Relaxed surfaces of Pr2Rh5Sn4 (Fmmm)

Miller indices refer to the conventional cell with roughly a = 5.9 Å, b = 10.2 Å, c = 15.5 Å. A slab's termination, or an adsorbate's site, needn't be the most stable one. Unless it was free, the lattice is the bulk crystal's, which may come from another functional.

A (010) slab (8 Pr, 20 Rh and 16 Sn atoms), relaxed in RPBE with the first 14 atoms held:
44
Lattice="8.5783 0 0 4.172 11.2138 0 0 0 25.7421" pbc="T T F"
Sn 2.994 2.078 11.24
Sn 7.671 3.529 11.24
Sn 5.08 7.685 11.24
Sn 9.757 9.136 11.24
Pr 6.765 0.675 12.871
Rh 1.043 2.803 12.871
Pr 3.899 4.932 12.871
Pr 8.851 6.281 12.871
Rh 3.129 8.41 12.871
Pr 5.985 10.539 12.871
Sn 2.994 2.078 14.502
Sn 7.671 3.529 14.502
Sn 5.08 7.685 14.502
Sn 9.757 9.136 14.502
Rh 2.086 5.607 7.934
Pr 9.277 3.106 8.295
Pr 3.473 8.108 8.295
Sn 6.648 0.643 9.201
Sn 4.139 4.734 9.215
Sn 8.611 6.48 9.215
Sn 6.102 10.57 9.201
Rh 5.38 2.709 10.347
Rh 6.375 5.607 10.323
Rh 7.37 8.505 10.347
Rh 4.289 0 10.361
Rh 0.487 1.31 10.491
Rh 3.685 9.903 10.491
Rh 1.619 4.324 10.568
Rh 11.131 6.89 10.568
Rh 1.619 4.324 15.174
Rh 11.131 6.89 15.174
Rh 0.487 1.31 15.251
Rh 3.685 9.903 15.251
Rh 4.289 0 15.381
Rh 5.38 2.709 15.395
Rh 6.375 5.607 15.419
Rh 7.37 8.505 15.395
Sn 6.648 0.643 16.541
Sn 4.139 4.734 16.527
Sn 8.611 6.48 16.527
Sn 6.102 10.57 16.541
Pr 9.277 3.106 17.447
Pr 3.473 8.108 17.447
Rh 2.086 5.607 17.808

A (010) slab with N added as an adsorbate (1 N, 8 Pr, 20 Rh and 16 Sn atoms), relaxed in RPBE with the first 29 atoms held:
45
Lattice="8.5783 0 0 4.172 11.2138 0 0 0 25.7421" pbc="T T F"
Rh 2.086 5.607 6.684
Pr 9.277 3.106 7.045
Pr 3.473 8.108 7.045
Sn 6.648 0.643 7.951
Sn 4.139 4.734 7.965
Sn 8.611 6.48 7.965
Sn 6.102 10.57 7.951
Rh 4.289 0 9.111
Rh 5.38 2.709 9.097
Rh 6.375 5.607 9.073
Rh 7.37 8.505 9.097
Rh 0.487 1.31 9.241
Rh 3.685 9.903 9.241
Rh 1.619 4.324 9.318
Rh 11.131 6.89 9.318
Sn 2.994 2.078 9.99
Sn 7.671 3.529 9.99
Sn 5.08 7.685 9.99
Sn 9.757 9.136 9.99
Pr 6.765 0.675 11.621
Rh 1.043 2.803 11.621
Pr 3.899 4.932 11.621
Pr 8.851 6.281 11.621
Rh 3.129 8.41 11.621
Pr 5.985 10.539 11.621
Sn 2.994 2.078 13.252
Sn 7.671 3.529 13.252
Sn 5.08 7.685 13.252
Sn 9.757 9.136 13.252
Rh 10.148 4.306 14.019
Rh 2.603 6.914 13.985
Rh 3.703 9.905 13.979
Rh 4.298 0.013 14.099
Rh 9.027 1.373 14.075
Rh 5.401 2.708 14.204
Rh 7.345 8.554 14.157
Rh 6.477 5.629 14.272
Sn 4.129 4.817 15.175
Sn 8.733 6.601 15.216
Sn 6.627 0.56 15.316
Sn 6.101 10.643 15.259
Pr 3.485 8.228 16.216
Pr 8.2 3.398 16.422
Rh 2.003 5.379 16.564
N 9.799 4.343 17.787

A (010) slab with N added as an adsorbate (1 N, 8 Pr, 20 Rh and 16 Sn atoms), relaxed in RPBE with the first 29 atoms held:
45
Lattice="8.5783 0 0 4.172 11.2138 0 0 0 25.7421" pbc="T T F"
Rh 2.086 5.607 6.684
Pr 9.277 3.106 7.045
Pr 3.473 8.108 7.045
Sn 6.648 0.643 7.951
Sn 4.139 4.734 7.965
Sn 8.611 6.48 7.965
Sn 6.102 10.57 7.951
Rh 4.289 0 9.111
Rh 5.38 2.709 9.097
Rh 6.375 5.607 9.073
Rh 7.37 8.505 9.097
Rh 0.487 1.31 9.241
Rh 3.685 9.903 9.241
Rh 1.619 4.324 9.318
Rh 11.131 6.89 9.318
Sn 2.994 2.078 9.99
Sn 7.671 3.529 9.99
Sn 5.08 7.685 9.99
Sn 9.757 9.136 9.99
Pr 6.765 0.675 11.621
Rh 1.043 2.803 11.621
Pr 3.899 4.932 11.621
Pr 8.851 6.281 11.621
Rh 3.129 8.41 11.621
Pr 5.985 10.539 11.621
Sn 2.994 2.078 13.252
Sn 7.671 3.529 13.252
Sn 5.08 7.685 13.252
Sn 9.757 9.136 13.252
Rh 0.487 1.309 13.995
Rh 10.171 4.297 13.993
Rh 2.58 6.917 13.993
Rh 3.685 9.905 13.995
Rh 4.289 0 14.124
Rh 5.379 2.726 14.182
Rh 6.375 5.607 14.202
Rh 7.372 8.488 14.182
Sn 4.07 4.783 15.224
Sn 8.68 6.431 15.224
Sn 6.634 0.64 15.309
Sn 6.116 10.574 15.309
Pr 9.212 2.976 16.23
Pr 3.538 8.238 16.23
Rh 2.086 5.607 16.746
N 2.086 5.607 18.454

A (010) slab (8 Pr, 20 Rh and 16 Sn atoms), relaxed in RPBE with the first 29 atoms held:
44
Lattice="8.5783 0 0 4.172 11.2138 0 0 0 25.7421" pbc="T T F"
Rh 2.086 5.607 6.684
Pr 9.277 3.106 7.045
Pr 3.473 8.108 7.045
Sn 6.648 0.643 7.951
Sn 4.139 4.734 7.965
Sn 8.611 6.48 7.965
Sn 6.102 10.57 7.951
Rh 4.289 0 9.111
Rh 5.38 2.709 9.097
Rh 6.375 5.607 9.073
Rh 7.37 8.505 9.097
Rh 0.487 1.31 9.241
Rh 3.685 9.903 9.241
Rh 1.619 4.324 9.318
Rh 11.131 6.89 9.318
Sn 2.994 2.078 9.99
Sn 7.671 3.529 9.99
Sn 5.08 7.685 9.99
Sn 9.757 9.136 9.99
Pr 6.765 0.675 11.621
Rh 1.043 2.803 11.621
Pr 3.899 4.932 11.621
Pr 8.851 6.281 11.621
Rh 3.129 8.41 11.621
Pr 5.985 10.539 11.621
Sn 2.994 2.078 13.252
Sn 7.671 3.529 13.252
Sn 5.08 7.685 13.252
Sn 9.757 9.136 13.252
Rh 1.606 4.316 13.931
Rh 2.564 6.868 13.905
Rh 0.494 1.324 14.012
Rh 3.7 9.932 13.961
Rh 4.292 0.002 14.148
Rh 6.387 5.61 14.149
Rh 7.376 8.507 14.14
Rh 5.373 2.724 14.152
Sn 6.653 0.662 15.311
Sn 4.145 4.773 15.271
Sn 8.593 6.485 15.304
Sn 6.09 10.557 15.289
Pr 9.265 3.12 16.214
Pr 3.135 8.267 16.171
Rh 2.089 5.614 16.554
